Relaxed structures: Fm-3m Au(100) on Fm-3m LaS(100)

2 cells of Au(100) on 1 of LaS(100), with [010] along [011]; the film is strained by +0.9% and +0.9% in the plane and −1.5% along its normal. The learned potential PET-MAD placed the film on the substrate, for up to three pairs of terminations. DFT then relaxed up to 6 Å on each side of the interface, with the rest of the substrate held and the rest of the film rigid, and the same atoms of each slab alone.

The interface (Au12La4S4), relaxed in r2SCAN+rVV10:
20
Lattice="4.1477 0 0 0 4.1477 0 0 0 35.84" pbc="T T F"
S 4.146 0.006 6.883
La 2.072 2.08 7.13
La 0 0.004 9.928
S 2.072 2.078 9.937
La 2.078 2.076 12.817
S 0.004 0.002 12.996
S 2.084 2.072 15.631
La 0.011 4.146 16.302
Au 0.014 2.069 18.766
Au 2.088 4.142 18.766
Au 2.089 2.068 20.824
Au 0.015 4.142 20.823
Au 0.015 2.068 22.812
Au 2.089 4.142 22.812
Au 2.089 2.067 24.808
Au 0.015 4.141 24.808
Au 0.011 2.061 26.842
Au 2.084 4.135 26.842
Au 2.085 2.062 28.843
Au 0.011 4.136 28.843

The strained slab of Fm-3m Au(100) alone (Au12), relaxed in r2SCAN+rVV10:
12
Lattice="4.1477 0 0 0 4.1477 0 0 0 24" pbc="T T F"
Au 2.086 0.003 6.995
Au 0.011 2.078 6.995
Au 0.011 0.003 8.996
Au 2.085 2.076 8.995
Au 2.086 0.002 11
Au 0.012 2.076 11
Au 0.012 0 13.01
Au 2.086 2.074 13.01
Au 0.008 2.068 15.044
Au 2.081 4.141 15.044
Au 2.082 2.068 17.045
Au 0.009 4.142 17.045
